Ba2Cu2HfSe4S (Cm)

This crystal was derived from Ba2Cu2HfS5 (C2/m; itself a constructed crystal) by replacing 80% of the S by Se in an ordered pattern.

Method
We optimised the atoms and lattice with plane-wave r2SCAN in our DFT code, keeping the symmetry. We then ran the hybrid HSE06 (VASP) on the result. For comparison we relaxed it with PBEsol (our DFT code).

Computing times, on virtual CPUs of a shared Intel Xeon server
Method | k-points | One run
r2SCAN (our DFT code) | 6×6×6 | 3.7 min on 2 CPUs
PBEsol (our DFT code) | 6×6×6 | 4.4 min on 1 CPU
HSE06 (VASP) | 4×4×4 | not given
HISS (our DFT code) | 4×4×4 | 2.9 min on 4 CPUs
One run is the wall time to compute the 10-atom cell from scratch, at fixed geometry with those k-points, plus any analysis of its bands, orbitals and charges, which differs between methods. Semilocal runs correct the energies, forces and stresses of HISS (our DFT code) for a coarse k-mesh, and a single run's time leaves them out.

The formation energy's elemental references include the S8 molecule.

Structure
The crystal is monoclinic, Cm (No. 8), with a = 14.063 Å, b = 4.077 Å, c = 9.552 Å, β = 116.0°. Its sites are Se 2a (0.5003, 0, 0.501), 2a (0.8547, 0, 0.700), 2a (0.1462, 0, 0.296), 2a (0.3873, 0, 0.052); S 2a (0.6042, 0, 0.949); Cu 2a (0.5513, 0, 0.288), 2a (0.4544, 0, 0.721); Ba 2a (0.8232, 0, 0.289), 2a (0.1759, 0, 0.708); Hf 2a (0.0025, 0, 0.997).

Properties
Property | r2SCAN | HSE06 | PBEsol
Band gap (eV) | 0.30 | 0.85 | 0.00
Formation energy (eV/atom) | −1.529 | n/a | −1.336
Volume per atom (Å³) | 24.62 | n/a | 23.47
Bulk modulus (GPa) | n/a | n/a | 52

In r2SCAN the gap is indirect; the valence edge is mainly Se p and Cu d; the conduction edge is mainly Hf d. The hybrid HISS in our DFT code disagrees on the band gap, giving 1.19 eV.

Stability
At 0 K, r2SCAN finds no imaginary vibration at the zone centre. Its r2SCAN energy of mixing from Ba2Cu2HfS5 and Ba2Cu2HfSe5 in the C2/m structure is +8 meV/atom.